Relaxed structures from a DFT study of interstitial H near the interface of pseudomorphic Al0.25Ga0.75As on GaAs(001)

They can include metastable forms and reference structures, such as a clean host or a free molecule. Learned potentials proposed many of the starting structures, and made any amorphous part.

A periodic cell (Al12As96Ga84H, charge -1), relaxed in r2SCAN:
193
Lattice="11.3359 0 0 0 11.3359 0 0 0 34.0223" pbc="T T T"
As 1.424 1.401 0.714
As 7.09 1.405 0.706
As 4.261 4.242 0.706
As 9.928 4.244 0.71
As 1.422 7.073 0.706
As 7.09 7.072 0.708
As 4.261 9.911 0.707
As 9.93 9.911 0.706
Ga 0.007 2.825 2.123
Ga 5.675 2.825 2.122
Ga 2.841 5.659 2.121
Ga 8.508 5.66 2.123
Ga 0.007 8.493 2.122
Ga 5.675 8.493 2.122
Ga 2.843 11.325 2.125
Ga 8.509 11.328 2.121
As 4.257 1.411 3.539
As 9.923 1.411 3.539
As 1.421 4.246 3.539
As 7.088 4.246 3.539
As 4.255 7.079 3.538
As 9.924 7.08 3.538
As 1.421 9.913 3.539
As 7.089 9.915 3.538
Ga 2.838 2.83 4.952
Ga 8.505 2.831 4.952
Ga 0.003 5.665 4.952
Ga 5.672 5.664 4.953
Ga 2.838 8.498 4.952
Ga 8.506 8.498 4.952
Ga 0.004 11.332 4.953
Ga 5.672 11.332 4.952
As 1.418 1.417 6.367
As 7.085 1.417 6.366
As 4.252 4.25 6.367
As 9.919 4.251 6.367
As 1.417 7.086 6.366
As 7.086 7.085 6.367
As 4.251 9.919 6.367
As 9.92 9.918 6.367
Ga 2.834 0.001 7.784
Ga 8.501 0.002 7.78
Ga 0 2.836 7.782
Ga 5.668 2.835 7.783
Ga 2.834 5.67 7.78
Ga 8.502 5.669 7.784
Ga 0 8.503 7.783
Ga 5.668 8.503 7.782
As 4.248 1.422 9.197
As 9.913 1.422 9.192
As 1.414 4.259 9.192
As 7.082 4.255 9.197
As 4.247 7.089 9.194
As 9.917 7.09 9.197
As 1.413 9.923 9.197
As 7.082 9.924 9.194
Ga 5.666 0.006 10.614
Ga 11.327 0.007 10.61
Ga 2.83 2.845 10.61
Ga 8.498 2.838 10.615
Ga -0.001 5.674 10.614
Ga 5.662 5.674 10.612
Ga 2.831 8.507 10.614
Ga 8.499 8.51 10.612
As 1.402 1.435 12.013
As 7.08 1.424 12.028
As 4.243 4.262 12.026
As 9.916 4.258 12.023
As 1.412 7.093 12.028
As 7.077 7.096 12.019
As 4.245 9.928 12.024
As 9.911 9.93 12.026
Ga 2.817 0.02 13.422
Ga 5.66 2.844 13.444
Ga 8.496 5.679 13.433
Ga 5.663 8.511 13.444
Ga 11.329 8.514 13.444
Ga 8.496 0.01 13.452
Ga 11.329 2.846 13.451
Ga 2.828 5.678 13.452
As 4.223 1.432 14.839
As 7.082 4.266 14.844
As 9.906 7.096 14.846
As 1.407 9.95 14.839
As 9.912 1.43 14.863
As 1.407 4.264 14.864
As 4.246 7.1 14.859
As 7.075 9.928 14.859
Ga 5.63 0.011 16.253
Ga 11.33 0.013 16.286
Ga 2.824 2.845 16.287
Ga 8.491 2.854 16.276
Ga 5.671 5.678 16.272
Ga 11.32 5.688 16.275
Ga 2.827 8.544 16.257
Ga 8.497 8.508 16.28
As 7.027 1.44 17.643
As 1.394 7.149 17.646
As 1.406 1.429 17.703
As 4.25 4.274 17.679
As 9.911 4.267 17.69
As 7.077 7.095 17.695
As 4.244 9.934 17.696
As 9.904 9.931 17.688
Ga 8.434 0.025 19.046
Ga 2.819 5.739 19.035
Ga 2.826 0.011 19.129
Ga 5.652 2.846 19.114
Ga 11.324 2.854 19.134
Ga 8.496 5.68 19.12
Ga 5.663 8.512 19.125
Ga 11.327 8.525 19.125
As 1.455 4.332 20.443
As 4.261 1.413 20.546
As 9.836 1.402 20.451
As 7.078 4.254 20.533
As 4.239 7.091 20.521
As 9.925 7.088 20.54
As 7.09 9.926 20.526
As 1.424 9.923 20.558
Al 11.273 0.022 21.889
Ga 2.846 2.901 21.895
Al 0.003 5.627 21.943
Al 5.656 5.672 21.946
Ga 8.518 2.841 21.954
Ga 2.846 8.495 21.983
Ga 8.512 8.513 21.961
Al 5.675 11.322 21.968
As 0.791 2.063 22.755
As 7.095 1.41 23.375
As 4.269 4.24 23.382
As 9.859 4.315 23.398
As 1.412 7.059 23.373
As 7.064 7.099 23.363
As 4.3 9.88 23.399
As 9.95 9.921 23.381
H 2.026 0.743 23.983
Ga 5.678 2.81 24.812
Ga 11.284 2.887 24.812
Ga 2.841 5.652 24.794
Ga 8.452 5.702 24.786
Ga 0.022 8.487 24.813
Ga 5.687 8.483 24.802
Ga 8.519 11.329 24.794
Ga 2.93 11.225 24.897
As 9.94 1.396 26.23
As 1.439 4.229 26.23
As 7.092 4.238 26.229
As 4.265 7.062 26.226
As 9.919 7.07 26.222
As 7.108 9.903 26.224
As 4.307 1.385 26.27
As 1.451 9.848 26.279
Ga 2.861 2.803 27.642
Ga 8.514 2.812 27.64
Al 5.675 5.643 27.637
Al 0.013 5.65 27.627
Ga 8.524 8.489 27.643
Al 0.027 11.304 27.631
Ga 2.847 8.443 27.677
Al 5.712 11.317 27.66
As 1.428 1.394 29.059
As 7.112 1.398 29.083
As 4.263 4.235 29.068
As 9.935 4.237 29.055
As 1.42 7.038 29.085
As 7.093 7.067 29.056
As 4.273 9.898 29.063
As 9.939 9.909 29.066
Ga 0.013 2.817 30.47
Ga 5.681 2.817 30.478
Ga 2.843 5.634 30.491
Ga 8.513 5.653 30.468
Ga 0.013 8.483 30.477
Ga 5.683 8.484 30.478
Ga 2.85 11.316 30.471
Ga 8.529 11.322 30.488
As 4.26 1.401 31.899
As 9.938 1.407 31.908
As 1.424 4.225 31.91
As 7.098 4.239 31.898
As 4.261 7.068 31.9
As 9.926 7.07 31.898
As 1.43 9.904 31.898
As 7.099 9.904 31.901
Ga 2.844 2.814 33.318
Ga 8.513 2.823 33.313
Al 0.008 5.654 33.308
Al 5.679 5.655 33.307
Ga 2.845 8.488 33.312
Ga 8.512 8.488 33.314
Al 0.016 11.322 33.31
Al 5.679 11.322 33.306

A periodic cell (Al12As96Ga84H, net moment 1 μB), relaxed in r2SCAN:
193
Lattice="11.3359 0 0 0 11.3359 0 0 0 34.0223" pbc="T T T"
As 1.417 1.411 0.697
As 7.085 1.412 0.697
As 4.256 4.251 0.697
As 9.924 4.251 0.697
As 1.417 7.08 0.697
As 7.085 7.079 0.697
As 4.256 9.918 0.697
As 9.924 9.919 0.697
Ga 0.002 2.832 2.116
Ga 5.67 2.832 2.116
Ga 2.836 5.666 2.116
Ga 8.504 5.666 2.116
Ga 0.002 8.5 2.116
Ga 5.67 8.499 2.116
Ga 2.836 11.333 2.117
Ga 8.504 11.334 2.116
As 4.252 1.416 3.532
As 9.92 1.416 3.532
As 1.417 4.251 3.532
As 7.085 4.251 3.533
As 4.252 7.083 3.532
As 9.92 7.084 3.532
As 1.417 9.919 3.533
As 7.085 9.919 3.532
Ga 0 0 4.949
Ga 5.668 0 4.949
Ga 2.834 2.834 4.948
Ga 8.502 2.834 4.948
Ga 0 5.668 4.949
Ga 5.668 5.668 4.949
Ga 2.834 8.502 4.948
Ga 8.502 8.502 4.948
As 1.415 1.419 6.365
As 7.083 1.419 6.364
As 4.249 4.253 6.365
As 9.917 4.253 6.365
As 1.415 7.086 6.365
As 7.083 7.087 6.365
As 4.249 9.92 6.365
As 9.917 9.921 6.365
Ga 2.832 0.002 7.781
Ga 8.499 0.002 7.781
Ga 5.666 2.836 7.781
Ga 11.334 2.836 7.781
Ga 2.832 5.67 7.781
Ga 8.5 5.67 7.781
Ga 5.666 8.504 7.782
Ga 11.334 8.504 7.781
As 4.247 1.421 9.196
As 9.915 1.421 9.197
As 1.413 4.255 9.197
As 7.081 4.255 9.197
As 4.247 7.089 9.197
As 9.915 7.089 9.197
As 1.413 9.923 9.197
As 7.08 9.923 9.198
Ga 5.662 0.006 10.614
Ga 11.331 0.004 10.613
Ga 2.83 2.838 10.613
Ga 8.497 2.839 10.614
Ga 5.664 5.672 10.613
Ga 11.331 5.673 10.614
Ga 2.829 8.506 10.614
Ga 8.497 8.506 10.614
As 1.411 1.423 12.029
As 7.078 1.424 12.03
As 4.245 4.257 12.029
As 9.913 4.258 12.03
As 1.41 7.091 12.03
As 7.079 7.091 12.029
As 4.244 9.926 12.03
As 9.913 9.925 12.03
Ga 2.825 0.006 13.447
Ga 8.493 0.006 13.445
Ga 5.662 2.843 13.448
Ga 11.33 2.841 13.445
Ga 2.827 5.674 13.445
Ga 8.495 5.675 13.447
Ga 5.662 8.51 13.444
Ga 11.328 8.508 13.447
As 4.243 1.424 14.861
As 9.908 1.426 14.858
As 1.41 4.258 14.862
As 7.077 4.262 14.865
As 4.242 7.095 14.858
As 9.91 7.094 14.864
As 1.406 9.927 14.865
As 7.078 9.925 14.863
Ga 5.66 0.007 16.276
Ga 11.317 0.007 16.277
Ga 2.827 2.84 16.277
Ga 8.496 2.844 16.279
Ga 5.661 5.687 16.277
Ga 11.328 5.676 16.277
Ga 2.825 8.508 16.279
Ga 8.493 8.51 16.284
As 1.4 1.425 17.687
As 7.08 1.421 17.691
As 4.242 4.267 17.686
As 9.911 4.262 17.695
As 1.405 7.093 17.695
As 7.073 7.1 17.704
As 4.247 9.923 17.691
As 9.904 9.93 17.704
Ga 8.479 0.003 19.128
Ga 11.329 2.845 19.111
Ga 5.672 2.855 19.09
Ga 2.823 5.675 19.109
Ga 8.494 5.679 19.113
Ga 5.663 8.523 19.129
Ga 11.324 8.509 19.113
Ga 2.812 11.331 19.09
As 4.227 1.44 20.478
As 9.918 1.42 20.528
As 1.405 4.264 20.531
As 7.085 4.254 20.532
As 4.246 7.085 20.529
As 9.899 7.104 20.536
As 1.414 9.918 20.532
As 7.046 9.958 20.569
Al 11.334 0.003 21.946
Ga 2.829 2.838 21.943
Ga 8.52 2.849 21.947
Al 5.663 5.669 21.947
Al 11.323 5.68 21.942
Ga 2.819 8.483 21.948
Al 5.601 0.067 22.011
Ga 8.48 8.522 21.958
H 4.545 1.122 23.021
As 1.419 1.408 23.364
As 7.137 1.424 23.386
As 4.259 4.247 23.364
As 9.931 4.259 23.374
As 1.408 7.072 23.375
As 7.085 7.073 23.369
As 4.244 9.866 23.386
As 9.93 9.917 23.369
Ga 0.008 2.827 24.786
Ga 5.681 2.827 24.786
Ga 2.84 5.658 24.786
Ga 8.505 5.665 24.795
Ga 0.002 8.498 24.795
Ga 5.679 8.474 24.806
Ga 2.84 11.322 24.786
Ga 8.529 11.324 24.806
As 4.257 1.41 26.204
As 9.931 1.42 26.22
As 1.424 4.243 26.209
As 7.089 4.25 26.216
As 4.247 7.072 26.22
As 9.921 7.082 26.213
As 1.417 9.914 26.216
As 7.091 9.912 26.211
Ga 2.842 2.825 27.629
Ga 8.505 2.833 27.636
Al 0.005 5.662 27.621
Al 5.672 5.662 27.631
Ga 2.833 8.497 27.636
Ga 8.506 8.498 27.637
Al 0.006 11.332 27.631
Al 5.672 11.332 27.621
As 1.422 1.409 29.048
As 7.086 1.407 29.045
As 4.259 4.246 29.047
As 9.929 4.251 29.047
As 1.416 7.074 29.047
As 7.085 7.077 29.049
As 4.26 9.917 29.044
As 9.926 9.918 29.049
Ga 0.006 2.829 30.466
Ga 5.673 2.827 30.466
Ga 2.838 5.661 30.466
Ga 8.507 5.663 30.467
Ga 0.004 8.496 30.467
Ga 5.672 8.498 30.467
Ga 2.841 11.33 30.466
Ga 8.506 11.331 30.467
As 4.255 1.412 31.887
As 9.923 1.414 31.885
As 1.422 4.245 31.887
As 7.09 4.245 31.884
As 4.254 7.081 31.885
As 9.922 7.081 31.887
As 1.422 9.913 31.884
As 7.089 9.914 31.886
Ga 2.838 2.829 33.306
Ga 8.506 2.83 33.306
Al 0.004 5.664 33.299
Al 5.672 5.663 33.297
Ga 2.838 8.497 33.306
Ga 8.505 8.498 33.307
Al 0.005 11.331 33.298
Al 5.672 11.331 33.3

A periodic cell (Al12As96Ga84H, charge -1), relaxed in r2SCAN:
193
Lattice="11.3359 0 0 0 11.3359 0 0 0 34.0223" pbc="T T T"
As 1.416 1.425 0.695
As 7.082 1.423 0.693
As 4.253 4.262 0.694
As 9.921 4.263 0.693
As 1.414 7.092 0.693
As 7.083 7.092 0.694
As 4.253 9.931 0.693
As 9.92 9.929 0.695
Ga 2.835 0.009 2.111
Ga 8.501 0.008 2.111
Ga 0.001 2.843 2.111
Ga 5.669 2.842 2.111
Ga 2.834 5.676 2.111
Ga 8.503 5.676 2.111
Ga 0 8.51 2.112
Ga 5.668 8.511 2.111
As 4.254 1.423 3.53
As 9.921 1.424 3.529
As 1.419 4.259 3.53
As 7.087 4.258 3.529
As 4.253 7.091 3.529
As 9.921 7.091 3.53
As 1.419 9.926 3.529
As 7.086 9.926 3.53
Ga 0.002 0.007 4.946
Ga 5.671 0.006 4.947
Ga 2.836 2.84 4.945
Ga 8.505 2.84 4.946
Ga 0.003 5.674 4.947
Ga 5.67 5.674 4.946
Ga 2.837 8.508 4.945
Ga 8.504 8.508 4.945
As 1.421 1.422 6.362
As 7.09 1.421 6.363
As 4.255 4.256 6.362
As 9.923 4.255 6.363
As 1.421 7.089 6.362
As 7.089 7.09 6.362
As 4.255 9.923 6.362
As 9.923 9.924 6.362
Ga 2.839 0.004 7.78
Ga 8.507 0.004 7.782
Ga 0.005 2.837 7.782
Ga 5.673 2.838 7.78
Ga 2.839 5.672 7.781
Ga 8.507 5.672 7.78
Ga 0.004 8.506 7.78
Ga 5.673 8.506 7.782
As 4.257 1.419 9.195
As 9.926 1.418 9.198
As 1.423 4.253 9.196
As 7.091 4.253 9.195
As 4.257 7.087 9.197
As 9.925 7.087 9.195
As 1.424 9.921 9.193
As 7.091 9.921 9.196
Ga 0.01 -0.001 10.617
Ga 5.675 0.003 10.616
Ga 2.841 2.836 10.617
Ga 8.508 2.836 10.616
Ga 0.006 5.67 10.616
Ga 5.676 5.669 10.616
Ga 2.84 8.504 10.616
Ga 8.509 8.504 10.617
As 1.427 1.415 12.029
As 7.093 1.418 12.029
As 4.26 4.25 12.029
As 9.927 4.252 12.029
As 1.424 7.086 12.028
As 7.094 7.084 12.029
As 4.259 9.92 12.028
As 9.93 9.917 12.029
Ga 8.516 0.002 13.448
Ga 0.007 2.829 13.448
Ga 2.842 5.669 13.448
Ga 5.676 8.502 13.448
Ga 2.847 0.001 13.455
Ga 5.677 2.833 13.454
Ga 8.511 5.668 13.454
Ga 0.007 8.497 13.456
As 4.268 1.415 14.871
As 9.925 1.419 14.865
As 1.429 4.244 14.852
As 7.096 4.248 14.866
As 4.261 7.084 14.86
As 9.93 7.077 14.871
As 1.425 9.92 14.86
As 7.101 9.916 14.852
Ga 0.009 -0.001 16.287
Ga 5.704 0 16.286
Ga 2.842 2.835 16.286
Ga 8.51 2.834 16.299
Ga 0.009 5.641 16.286
Ga 5.678 5.666 16.285
Ga 2.842 8.502 16.28
Ga 8.509 8.503 16.286
As 1.415 1.431 17.692
As 7.113 1.408 17.718
As 4.264 4.25 17.696
As 9.937 4.231 17.718
As 1.427 7.066 17.674
As 7.094 7.081 17.697
As 4.279 9.918 17.675
As 9.914 9.93 17.691
Ga 2.856 0.01 19.07
Ga 5.683 2.831 19.12
Ga 2.851 5.674 19.117
Ga 8.514 5.662 19.12
Ga -0.001 8.489 19.069
Ga 5.67 8.494 19.118
Ga 8.57 0.041 19.177
Ga 11.304 2.774 19.179
As 1.457 9.887 20.411
As 4.244 1.425 20.53
As 7.12 4.224 20.539
As 1.414 4.261 20.512
As 4.264 7.079 20.543
As 9.92 7.101 20.529
As 7.085 9.93 20.512
As 10.059 1.285 20.673
Al 5.672 0.006 21.942
Ga 8.568 2.776 21.925
Ga 2.842 2.882 21.946
Al 0.004 5.674 21.942
Al 5.689 5.656 21.935
Ga 2.804 8.539 21.943
Ga 8.466 8.503 21.946
Al 0.324 11.024 22.258
H 1.309 10.05 23.223
As 7.069 1.442 23.361
As 1.429 1.543 23.395
As 4.265 4.278 23.37
As 9.903 4.277 23.36
As 1.405 7.092 23.358
As 7.067 7.082 23.37
As 4.253 9.938 23.355
As 9.807 9.915 23.397
Ga 2.783 0.013 24.735
Ga 11.324 8.552 24.743
Ga 8.447 0.023 24.797
Ga 5.655 2.842 24.792
Ga 11.324 2.901 24.797
Ga 2.822 5.686 24.774
Ga 8.5 5.688 24.79
Ga 5.659 8.523 24.774
As 4.24 1.411 26.203
As 9.912 1.436 26.195
As 1.42 4.282 26.23
As 7.081 4.263 26.206
As 4.241 7.105 26.202
As 9.928 7.099 26.206
As 1.404 9.937 26.207
As 7.064 9.926 26.228
Al 5.654 0.019 27.626
Al 11.329 0.017 27.611
Ga 2.842 2.84 27.616
Ga 8.5 2.845 27.62
Al 5.661 5.684 27.61
Al 11.327 5.69 27.627
Ga 2.821 8.524 27.618
Ga 8.504 8.505 27.617
As 1.409 1.43 29.039
As 7.081 1.427 29.045
As 4.251 4.269 29.04
As 9.918 4.264 29.046
As 1.41 7.101 29.048
As 7.076 7.094 29.041
As 4.245 9.935 29.047
As 9.916 9.937 29.039
Ga 2.825 0.014 30.456
Ga 8.499 0.011 30.457
Ga 5.666 2.849 30.454
Ga 11.334 2.845 30.457
Ga 2.831 5.682 30.456
Ga 8.496 5.679 30.455
Ga 5.663 8.514 30.456
Ga 11.332 8.521 30.457
As 4.248 1.43 31.879
As 9.918 1.427 31.884
As 1.416 4.262 31.882
As 7.083 4.262 31.883
As 4.249 7.096 31.883
As 9.915 7.098 31.879
As 1.413 9.932 31.886
As 7.082 9.929 31.882
Al 5.665 0.011 33.29
Al 11.333 0.011 33.296
Ga 2.833 2.845 33.297
Ga 8.501 2.844 33.297
Al 5.666 5.679 33.293
Al 11.334 5.68 33.29
Ga 2.832 8.513 33.297
Ga 8.5 8.512 33.297

A periodic cell (Al12As96Ga84H, charge -1), relaxed in r2SCAN:
193
Lattice="11.3359 0 0 0 11.3359 0 0 0 34.0223" pbc="T T T"
As 1.401 1.415 0.698
As 7.073 1.424 0.694
As 4.241 4.256 0.701
As 9.908 4.259 0.699
As 1.404 7.091 0.696
As 7.069 7.084 0.696
As 4.244 9.933 0.703
As 9.907 9.926 0.701
Ga 2.821 0.007 2.115
Ga 8.489 0.007 2.109
Ga 5.659 2.838 2.111
Ga 11.325 2.839 2.109
Ga 2.823 5.675 2.109
Ga 8.49 5.674 2.111
Ga 5.657 8.507 2.109
Ga 11.325 8.508 2.111
As 4.242 1.423 3.532
As 9.909 1.422 3.53
As 1.406 4.257 3.529
As 7.074 4.257 3.531
As 4.241 7.091 3.53
As 9.91 7.09 3.531
As 1.407 9.924 3.533
As 7.074 9.925 3.53
Ga 5.658 0.005 4.943
Ga 11.327 0.006 4.942
Ga 2.825 2.842 4.942
Ga 8.493 2.84 4.942
Ga 5.659 5.674 4.942
Ga 11.327 5.674 4.942
Ga 2.825 8.508 4.943
Ga 8.493 8.509 4.941
As 1.409 1.423 6.36
As 7.077 1.422 6.36
As 4.243 4.257 6.361
As 9.911 4.256 6.361
As 1.409 7.09 6.361
As 7.077 7.091 6.36
As 4.243 9.924 6.362
As 9.911 9.925 6.36
Ga 2.827 0.007 7.774
Ga 8.495 0.006 7.774
Ga 5.661 2.84 7.774
Ga 11.329 2.84 7.774
Ga 2.827 5.674 7.774
Ga 8.495 5.674 7.774
Ga 5.662 8.508 7.775
Ga 11.329 8.508 7.774
As 4.245 1.423 9.191
As 9.913 1.423 9.19
As 1.411 4.257 9.19
As 7.079 4.256 9.19
As 4.245 7.09 9.19
As 9.913 7.091 9.19
As 1.411 9.925 9.19
As 7.08 9.925 9.191
Ga 5.664 0.007 10.606
Ga 11.33 0.006 10.606
Ga 2.829 2.841 10.606
Ga 8.497 2.84 10.606
Ga 5.663 5.674 10.606
Ga 11.332 5.675 10.606
Ga 2.829 8.508 10.605
Ga 8.498 8.508 10.606
As 1.412 1.423 12.019
As 7.081 1.423 12.021
As 4.247 4.258 12.021
As 9.915 4.257 12.02
As 1.413 7.091 12.021
As 7.081 7.09 12.02
As 4.248 9.924 12.018
As 9.915 9.925 12.021
Ga 2.831 0.006 13.433
Ga 8.499 0.006 13.44
Ga 5.665 2.841 13.439
Ga 11.333 2.84 13.438
Ga 2.832 5.675 13.44
Ga 8.499 5.674 13.437
Ga 5.666 8.508 13.437
Ga 11.334 8.509 13.439
As 4.247 1.421 14.847
As 9.916 7.091 14.85
As 1.418 9.927 14.848
As 9.917 1.424 14.852
As 1.415 4.256 14.85
As 7.084 4.257 14.851
As 4.25 7.093 14.852
As 7.083 9.923 14.85
Ga 0.002 0.007 16.268
Ga 5.664 0.005 16.265
Ga 2.832 2.837 16.269
Ga 8.5 2.84 16.273
Ga -0.001 5.675 16.267
Ga 5.67 5.676 16.27
Ga 2.836 8.515 16.271
Ga 8.5 8.506 16.272
As 1.414 1.423 17.685
As 7.08 1.418 17.677
As 4.255 4.251 17.673
As 9.919 4.26 17.681
As 1.417 7.094 17.673
As 7.084 7.091 17.686
As 4.253 9.932 17.686
As 9.923 9.925 17.675
Ga 2.834 0.011 19.11
Ga 8.5 0.001 19.093
Ga 5.668 2.836 19.102
Ga 11.333 2.844 19.105
Ga 2.842 5.678 19.084
Ga 8.504 5.673 19.108
Ga 0.002 8.508 19.1
Ga 5.67 8.515 19.11
As 4.256 1.425 20.525
As 9.901 1.429 20.509
As 7.088 4.247 20.515
As 1.419 4.277 20.501
As 4.252 7.084 20.501
As 9.924 7.093 20.516
As 1.422 9.917 20.514
As 7.098 9.928 20.518
Ga 2.862 2.893 21.917
Al 0.007 5.683 21.942
Al 5.679 5.68 21.92
Ga 2.848 8.5 21.938
Ga 8.506 8.5 21.95
Al 5.676 11.334 21.945
Al 11.301 11.315 21.899
Ga 8.489 2.833 21.963
As 1.291 1.553 23.246
As 4.263 4.292 23.348
As 7.109 7.055 23.348
As 4.266 9.909 23.305
As 7.073 1.422 23.38
As 9.917 4.27 23.355
As 1.418 7.095 23.359
As 9.925 9.923 23.357
H 2.176 0.711 24.123
Ga 5.687 8.504 24.746
Ga 8.512 0 24.792
Ga 5.669 2.884 24.795
Ga 11.295 2.887 24.825
Ga 2.842 5.689 24.795
Ga 8.514 5.673 24.791
Ga 0.005 8.509 24.796
Ga 3.703 10.537 25.645
As 9.907 1.429 26.221
As 4.195 1.587 26.194
As 1.396 4.297 26.216
As 7.098 4.275 26.216
As 4.245 7.112 26.208
As 9.919 7.092 26.208
As 1.368 9.926 26.222
As 7.107 9.911 26.191
Al 5.528 11.292 27.485
Al 11.334 0.013 27.632
Ga 8.457 2.813 27.648
Al 5.659 5.689 27.616
Al 11.305 5.676 27.635
Ga 8.524 8.53 27.621
Ga 2.826 2.921 27.653
Ga 2.773 8.494 27.657
As 1.42 1.439 29.043
As 7.013 1.35 28.998
As 9.893 4.246 29.045
As 7.078 7.112 29.037
As 4.257 4.299 29.081
As 1.386 7.051 29.088
As 4.224 9.916 29.065
As 9.921 9.944 29.066
Ga 8.468 0.019 30.448
Ga 5.67 2.817 30.436
Ga 2.826 0.005 30.47
Ga 11.323 2.836 30.459
Ga 2.822 5.673 30.502
Ga 8.48 5.678 30.452
Ga 5.651 8.517 30.471
Ga 11.32 8.505 30.473
As 4.242 1.429 31.887
As 9.9 1.422 31.881
As 1.4 4.245 31.901
As 7.069 4.25 31.874
As 4.242 7.097 31.906
As 9.898 7.088 31.889
As 1.399 9.928 31.893
As 7.076 9.928 31.892
Al 5.655 0.009 33.293
Al 11.314 0.006 33.294
Ga 2.823 2.833 33.305
Ga 8.492 2.845 33.292
Al 5.656 5.664 33.293
Al 11.321 5.674 33.296
Ga 2.824 8.519 33.305
Ga 8.487 8.508 33.301

A periodic cell (Al12As96Ga84H, charge +1), relaxed in r2SCAN:
193
Lattice="11.3359 0 0 0 11.3359 0 0 0 34.0223" pbc="T T T"
As 1.407 1.411 0.707
As 7.076 1.412 0.706
As 4.247 4.251 0.705
As 9.915 4.251 0.708
As 1.408 7.08 0.706
As 7.075 7.079 0.707
As 4.246 9.917 0.709
As 9.915 9.919 0.705
Ga 5.663 2.833 2.125
Ga 11.331 2.832 2.126
Ga 2.829 5.666 2.126
Ga 8.496 5.666 2.126
Ga 5.662 8.499 2.127
Ga 11.331 8.501 2.126
Ga 2.828 11.334 2.127
Ga 8.497 11.335 2.125
As 4.247 1.415 3.537
As 9.915 1.415 3.538
As 1.412 4.25 3.537
As 7.079 4.25 3.538
As 4.247 7.083 3.538
As 9.915 7.083 3.537
As 1.411 9.918 3.538
As 7.08 9.918 3.537
Ga 5.665 0 4.952
Ga 11.332 0 4.952
Ga 2.831 2.834 4.951
Ga 8.499 2.834 4.951
Ga 5.665 5.668 4.953
Ga 11.333 5.668 4.952
Ga 2.83 8.502 4.952
Ga 8.499 8.502 4.951
As 1.414 1.418 6.365
As 7.082 1.418 6.365
As 4.248 4.252 6.365
As 9.916 4.252 6.365
As 1.414 7.086 6.366
As 7.082 7.086 6.365
As 4.248 9.92 6.365
As 9.916 9.919 6.365
Ga 2.833 0.002 7.778
Ga 8.501 0.002 7.778
Ga 5.667 2.837 7.778
Ga 11.335 2.836 7.778
Ga 2.833 5.67 7.778
Ga 8.501 5.67 7.778
Ga 5.667 8.504 7.778
Ga 11.334 8.504 7.778
As 4.25 1.42 9.193
As 9.918 1.419 9.194
As 1.416 4.253 9.193
As 7.084 4.254 9.194
As 4.25 7.087 9.194
As 9.918 7.088 9.194
As 1.416 9.921 9.194
As 7.085 9.922 9.193
Ga 0.001 0.004 10.604
Ga 5.67 0.005 10.602
Ga 2.835 2.838 10.604
Ga 8.503 2.838 10.604
Ga 0.001 5.672 10.603
Ga 5.669 5.672 10.604
Ga 2.834 8.505 10.604
Ga 8.502 8.506 10.604
As 1.418 1.421 12.022
As 7.086 1.422 12.022
As 4.252 4.255 12.022
As 9.921 4.256 12.021
As 1.417 7.088 12.022
As 7.086 7.09 12.022
As 4.253 9.924 12.018
As 9.92 9.923 12.022
Ga 2.839 0.005 13.428
Ga 8.506 0.007 13.431
Ga 0.003 2.841 13.43
Ga 5.672 2.841 13.431
Ga 2.835 5.672 13.431
Ga 8.506 5.674 13.43
Ga 0.001 8.506 13.431
Ga 5.67 8.51 13.428
As 4.254 1.424 14.849
As 4.252 7.094 14.846
As 1.423 9.923 14.846
As 7.089 9.925 14.849
As 9.922 1.425 14.851
As 1.419 4.256 14.853
As 7.09 4.258 14.851
As 9.921 7.09 14.853
Ga 0.013 0.01 16.249
Ga 5.675 5.683 16.249
Ga 5.676 0.012 16.253
Ga 2.837 2.839 16.259
Ga 8.511 2.846 16.262
Ga 0.002 5.673 16.262
Ga 2.83 8.502 16.258
Ga 8.504 8.508 16.259
As 1.419 1.424 17.683
As 7.091 1.426 17.68
As 4.253 4.274 17.666
As 9.925 4.261 17.689
As 1.416 7.087 17.687
As 7.088 7.09 17.683
As 4.256 9.927 17.667
As 9.939 9.924 17.666
Ga 8.541 0.015 19.065
Ga 0.007 2.842 19.099
Ga 5.681 2.876 19.065
Ga 2.833 5.668 19.094
Ga 8.507 5.679 19.098
Ga 5.655 8.506 19.074
Ga 11.333 8.503 19.094
Ga 2.834 11.325 19.074
As 9.927 1.427 20.526
As 4.223 1.468 20.481
As 1.422 4.254 20.531
As 7.092 4.263 20.526
As 4.26 7.084 20.516
As 9.918 7.094 20.531
As 1.412 9.931 20.516
As 7.134 9.893 20.48
Al 5.947 0.281 21.659
Al 0 0.006 21.943
Ga 8.537 2.873 21.943
Al 5.67 5.672 21.944
Al 11.331 5.667 21.94
Ga 2.767 8.439 21.887
Ga 2.832 2.856 21.974
Ga 8.521 8.503 21.974
H 4.98 10.645 22.847
As 1.409 1.419 23.371
As 7.127 1.462 23.395
As 4.255 4.269 23.373
As 9.933 4.269 23.382
As 1.396 7.067 23.386
As 7.082 7.081 23.37
As 9.934 9.926 23.373
As 4.024 9.696 23.606
Ga 11.328 2.833 24.804
Ga 5.648 2.852 24.802
Ga 2.823 5.655 24.809
Ga 8.497 5.665 24.804
Ga 11.319 8.495 24.808
Ga 8.517 11.319 24.803
Ga 2.741 0.042 24.893
Ga 5.705 8.412 24.895
As 4.25 1.422 26.226
As 9.909 1.416 26.221
As 1.409 4.242 26.225
As 7.08 4.245 26.221
As 9.906 7.081 26.224
As 7.085 9.922 26.226
As 4.226 7.043 26.266
As 1.373 9.898 26.265
Al 11.326 5.662 27.64
Al 5.659 11.331 27.647
Al 11.304 0 27.665
Ga 2.824 2.834 27.66
Ga 8.493 2.829 27.653
Al 5.664 5.639 27.665
Ga 2.822 8.494 27.679
Ga 8.498 8.496 27.66
As 1.403 1.409 29.06
As 7.073 1.409 29.059
As 4.245 4.239 29.076
As 9.914 4.25 29.057
As 1.398 7.07 29.067
As 7.073 7.075 29.06
As 4.248 9.92 29.063
As 9.903 9.916 29.075
Ga 5.66 2.822 30.494
Ga 11.327 2.831 30.485
Ga 2.824 5.661 30.491
Ga 8.495 5.663 30.485
Ga 5.661 8.496 30.487
Ga 11.325 8.496 30.491
Ga 2.824 11.333 30.487
Ga 8.486 11.333 30.493
As 4.241 1.41 31.902
As 9.909 1.415 31.897
As 1.408 4.244 31.9
As 7.079 4.245 31.897
As 4.242 7.082 31.898
As 9.908 7.08 31.9
As 1.41 9.913 31.898
As 7.074 9.913 31.902
Ga 2.827 2.83 33.324
Ga 8.496 2.832 33.322
Al 5.662 5.664 33.312
Al 11.328 5.664 33.315
Ga 2.827 8.499 33.323
Ga 8.494 8.498 33.324
Al 5.659 11.33 33.318
Al 11.328 11.334 33.312
